Relaxed surfaces of In2TeS2 (I41md)

Miller indices refer to the conventional cell with roughly a = 7.7 Å, c = 11.3 Å. A slab's termination, or an adsorbate's site, needn't be the most stable one. Unless it was free, the lattice is the bulk crystal's, which may come from another functional.

A (101) slab (12 In, 12 S and 6 Te atoms), relaxed in r2SCAN+rVV10 with the first 13 atoms held:
30
Lattice="7.5299 0 0 -3.765 6.6347 0 0 0 32.2851" pbc="T T F"
In 0 3.632 12.715
Te 0 0.981 13.37
S 0 5.546 14.28
Te 3.765 3.23 14.92
In -1.721 4.721 15.948
In 1.721 4.721 15.948
In 0 1.312 16.081
S 1.841 0.116 17.346
S 5.689 0.116 17.346
S 0 3.456 17.312
In 3.765 5.994 18.915
Te 3.765 3.343 19.57
S 0 1.273 20.48
Te 0 4.743 7.225
S 3.765 3.415 7.793
Te 0 2.042 7.917
In 2.212 2.696 9.503
In 5.318 2.696 9.503
In 0 5.588 9.875
S 3.765 1.206 10.855
S -1.849 4.482 11.161
S 1.849 4.482 11.161
Te 0 5.617 21.105
In 1.725 0.47 22.157
In 5.804 0.47 22.157
In 3.765 3.597 22.338
S 3.765 5.797 23.484
S 1.925 2.457 23.562
S 5.605 2.457 23.562
In 3.765 1.358 25.309

A (110) slab (12 In, 12 S and 6 Te atoms), relaxed in r2SCAN+rVV10 with the first 14 atoms held:
30
Lattice="7.6285 0 0 -0.1959 7.626 0 0 0 30.5415" pbc="T T F"
In 6.581 6.756 12.494
S 0.716 1.121 12.579
S 0.618 4.934 12.638
In 6.679 2.943 12.723
Te 4.276 6.985 13.94
S 6.429 3.069 15.242
In 0.75 4.686 15.157
S 2.614 3.069 15.3
In 4.564 4.686 15.385
Te 0.462 6.985 16.602
In 2.865 2.943 17.819
S 4.432 4.934 17.904
S 4.53 1.121 17.962
In 2.767 6.756 18.047
S 4.952 2.046 7.198
In 2.625 1.975 7.565
Te 0.487 3.24 8.579
S 2.5 7.435 8.999
In 4.88 1.052 9.51
S 6.338 6.891 9.948
In 0.804 0.93 10.097
Te 4.35 3.041 11.363
Te 0.536 3.041 19.179
In 4.618 0.93 20.445
S 2.524 6.891 20.593
In 1.065 1.052 21.032
S 6.315 7.435 21.542
Te 4.302 3.24 21.962
In 6.439 1.975 22.977
S 1.137 2.046 23.343

A (101) slab (24 In, 24 S and 12 Te atoms), relaxed in r2SCAN+rVV10 with the first 28 atoms held:
60
Lattice="7.6285 0 0 -0.1959 13.0979 0 0 0 32.9404" pbc="T T F"
In 6.875 4.756 12.715
In 2.963 11.305 12.715
Te 4.57 6.065 13.37
Te 0.658 12.614 13.37
S 0.911 3.812 14.28
S 4.628 10.361 14.28
Te 4.668 1.68 14.92
Te 0.755 8.229 14.92
In 6.973 2.722 15.948
In 1.044 5.716 15.948
In 3.061 9.271 15.948
In 4.76 12.265 15.948
In 4.858 5.901 16.081
In 0.946 12.45 16.081
S 1.009 1.544 17.346
S 6.722 4.843 17.312
S 2.908 4.89 17.346
S 4.726 8.093 17.346
S 2.81 11.392 17.312
S 6.624 11.439 17.346
In 7.071 0.316 18.915
In 3.159 6.865 18.915
Te 4.766 1.625 19.57
Te 0.853 8.174 19.57
S 4.824 5.921 20.48
S 0.911 12.47 20.48
Te 0.951 3.789 21.12
Te 4.668 10.338 21.12
Te 4.305 10.47 7.39
S 5.063 1.774 7.802
S 0.713 7.946 7.801
Te 1.956 11.849 7.94
Te 4.383 6.132 9
In 3.805 0.505 9.417
In 4.98 3.538 9.474
In 6.888 7.035 9.528
In 1.238 9.575 9.504
In 4.902 10.2 10.083
In 1.177 3.635 10.319
S 3.144 2.425 10.972
S 6.884 9.155 11.03
S 6.677 2.722 11.171
S 0.885 5.938 11.15
S 4.758 12.417 11.25
S 2.927 9.195 11.268
In 4.922 7.817 22.134
In 6.958 11.43 22.142
In 1.277 1.281 22.163
In 3.273 4.785 22.158
In 4.993 1.503 22.33
In 1.115 8.021 22.298
S 3.102 0.426 23.536
S 6.913 0.436 23.498
S 2.978 6.944 23.498
S 4.904 3.658 23.571
S 6.79 7.054 23.597
S 0.965 10.205 23.582
In 6.686 9.22 24.881
In 3.175 2.461 25.423
Te 4.813 10.262 26.289

A (103) slab (16 In, 16 S and 8 Te atoms), relaxed in r2SCAN+rVV10 with the first 14 atoms held:
40
Lattice="7.5299 0 0 -3.765 12.5467 0 0 0 28.0244" pbc="T T F"
In 3.765 4.396 12.009
In -2.044 10.524 12.079
In 2.044 10.524 12.079
S 3.765 8.75 12.64
Te 0 2.957 13.727
In 3.765 0.716 13.788
S 3.765 5.287 14.315
S -1.841 11.597 14.297
S 1.841 11.597 14.297
Te 0 7.536 14.547
In 0 10.164 15.287
In 2.044 3.746 15.357
In 5.486 3.746 15.357
S 3.765 1.971 15.919
Te 3.765 5.351 7.177
S 0 6.51 7.764
Te 3.765 8.025 7.896
In 0 0.252 8.495
In 1.519 4.94 8.811
In 6.011 4.94 8.811
S 0 2.999 9.183
Te 0 9.607 10.53
In 3.765 7.413 10.587
S 1.9 5.8 11.125
S 5.63 5.8 11.125
S 3.765 12.06 11.088
Te 3.765 1.768 11.282
In 0 6.565 17.104
Te 3.765 8.922 17.191
S 1.808 4.782 17.632
S 5.722 4.782 17.632
S 0 11.025 17.578
Te 0 0.519 17.678
In 0 3.15 18.099
In -1.677 9.603 18.842
In 1.677 9.603 18.842
S 0 7.727 19.277
In 3.765 11.799 20.186
S -1.748 10.822 20.95
S 1.748 10.822 20.95

A (211) slab (16 In, 16 S and 8 Te atoms), relaxed in r2SCAN+rVV10 with the first 19 atoms held:
40
Lattice="7.6285 0 0 -3.5205 12.6175 0 0 0 28.4541" pbc="T T F"
S 4.726 4.225 11.63
In 3.159 6.065 12.393
In 1.239 12.522 12.462
In -2.575 12.426 12.668
Te 0.951 9.828 12.802
S 2.81 1.335 13.221
S 6.624 1.311 13.274
S 4.824 7.657 13.291
Te 0.853 5.248 13.606
In 3.257 9.426 14.208
S -2.707 11.138 14.848
In 6.875 0.362 15.611
In 4.956 6.818 15.68
In 1.141 6.722 15.886
Te 4.668 4.124 16.02
S 3.006 8.249 16.439
S 0.911 1.953 16.51
S -0.808 8.224 16.492
Te 1.049 12.162 16.824
Te 2.802 3.915 7.647
S -1.36 6.87 9.133
In 4.321 5.453 9.405
In 0.108 10.54 9.436
Te 0.954 3.114 9.548
S 4.661 0.57 10.037
S 2.494 7.095 10.23
In 0.361 5.807 10.421
Te -2.716 11.046 10.396
In 3.241 2.291 10.985
In -0.738 3.535 17.507
S 0.974 5.375 18.012
In -0.346 7.307 18.773
In 1.183 1.124 18.953
Te -2.77 11.034 18.98
In 4.785 0.841 19.339
S 6.731 2.412 19.705
S 2.992 2.412 19.804
In -0.495 10.541 20.309
S -0.456 8.121 20.925
S 1.439 11.66 21.023

A (110) slab (24 In, 24 S and 12 Te atoms), relaxed in r2SCAN+rVV10 with the first 28 atoms held:
60
Lattice="7.6285 0 0 0.3917 15.252 0 0 0 30.5415" pbc="T T F"
In 6.781 0.873 12.494
In 6.977 8.499 12.494
S 1.298 6.882 12.579
S 5.112 6.882 12.638
S 1.494 14.508 12.579
S 5.308 14.508 12.638
In 2.967 0.873 12.723
In 3.162 8.499 12.723
Te 7.069 3.172 13.94
Te 7.265 10.798 13.94
S 3.099 1.121 15.242
In 4.861 6.756 15.157
S 3.294 8.747 15.242
In 5.057 14.382 15.157
S 3.197 4.934 15.3
S 3.392 12.56 15.3
In 4.763 2.943 15.385
In 4.959 10.569 15.385
Te 7.167 6.985 16.602
Te 7.363 14.611 16.602
In 3.064 4.686 17.819
In 3.26 12.312 17.819
S 5.014 3.069 17.904
S 5.21 10.695 17.904
S 1.2 3.069 17.962
In 6.879 4.686 18.047
S 1.396 10.695 17.962
In 7.075 12.312 18.047
S 5.206 10.562 7.127
S 1.678 10.727 7.357
In 3.667 12.164 7.989
In 7.119 10.981 8.546
Te 3.435 6.822 8.823
Te 3.428 14.701 8.767
In 2.468 9.317 9.284
S 6.964 4.885 9.532
S 6.869 1.127 9.976
S 7.502 8.83 9.971
In 1.036 6.49 10.064
S 6.826 12.732 10.129
In 1.073 14.23 10.074
In 0.665 3.08 10.293
Te 3.195 3.174 11.248
Te 3.414 10.878 11.37
Te 3.318 7.067 19.167
Te 3.487 14.617 19.29
In 0.959 14.52 20.248
S 6.728 8.919 20.413
In 0.939 2.678 20.481
In 0.976 10.418 20.465
S 7.403 5.016 20.571
S 7.163 12.568 20.566
S 6.867 1.074 21.011
In 2.369 5.509 21.253
Te 3.346 3.015 21.703
Te 3.326 10.888 21.784
In 7.02 7.17 21.998
In 3.568 8.352 22.561
S 1.579 6.91 23.185
S 5.108 6.748 23.417
